Relaxed structures: Sc2O3

In Sc2O3, every Sc atom was replaced by Al, Ga or La. Each began in the structure of Sc2O3, and the atoms and the lattice relaxed within its symmetry.

Sc2O3 (Pnma), relaxed in HSE06 (VASP):
{"group": "Pnma", "cell": {"a": 5.604, "b": 3.052, "c": 12.128}, "sites": [["O", "4c", 0.0263, 0.25, 0.6047], ["O", "4c", 0.1331, 0.25, 0.2204], ["O", "4c", 0.1358, 0.75, 0.9358], ["Sc", "4c", 0.1834, 0.25, 0.803], ["Sc", "4c", 0.2401, 0.75, 0.5497]]}

Sc2O3 (Pnma), relaxed in PBEsol (VASP):
{"group": "Pnma", "cell": {"a": 5.602, "b": 3.041, "c": 11.96}, "sites": [["O", "4c", 0.0246, 0.25, 0.6062], ["O", "4c", 0.1347, 0.75, 0.9349], ["O", "4c", 0.1367, 0.25, 0.22], ["Sc", "4c", 0.172, 0.25, 0.7999], ["Sc", "4c", 0.2389, 0.75, 0.5482]]}

Sc2O3 (Pnma), relaxed in r2SCAN (VASP):
{"group": "Pnma", "cell": {"a": 5.631, "b": 3.059, "c": 12.088}, "sites": [["O", "4c", 0.0252, 0.25, 0.6054], ["O", "4c", 0.1352, 0.75, 0.9354], ["O", "4c", 0.1355, 0.25, 0.2201], ["Sc", "4c", 0.1773, 0.25, 0.8014], ["Sc", "4c", 0.2391, 0.75, 0.5488]]}

Ga2O3 (Pnma), held on the lattice of Sc2O3, relaxed in HSE06 (VASP):
{"group": "Pnma", "cell": {"a": 5.605, "b": 3.052, "c": 12.128}, "sites": [["Ga", "4c", 0.2131, 0.25, 0.1044], ["Ga", "4c", 0.2141, 0.75, 0.3465], ["O", "4c", 0.0985, 0.25, 0.5914], ["O", "4c", 0.1136, 0.75, 0.9256], ["O", "4c", 0.1557, 0.25, 0.2548]]}

Ga2O3 (Pnma), held on the lattice of Sc2O3, relaxed in PBEsol (VASP):
{"group": "Pnma", "cell": {"a": 5.602, "b": 3.041, "c": 11.96}, "sites": [["Ga", "4c", 0.2179, 0.25, 0.096], ["Ga", "4c", 0.2185, 0.75, 0.3421], ["O", "4c", 0.0888, 0.25, 0.59], ["O", "4c", 0.1156, 0.75, 0.9286], ["O", "4c", 0.1597, 0.25, 0.2501]]}

Ga2O3 (Pnma), held on the lattice of Sc2O3, relaxed in r2SCAN (VASP):
{"group": "Pnma", "cell": {"a": 5.631, "b": 3.059, "c": 12.089}, "sites": [["Ga", "4c", 0.214, 0.25, 0.1021], ["Ga", "4c", 0.2152, 0.75, 0.3456], ["O", "4c", 0.0958, 0.25, 0.5911], ["O", "4c", 0.1147, 0.75, 0.9268], ["O", "4c", 0.1554, 0.25, 0.2537]]}
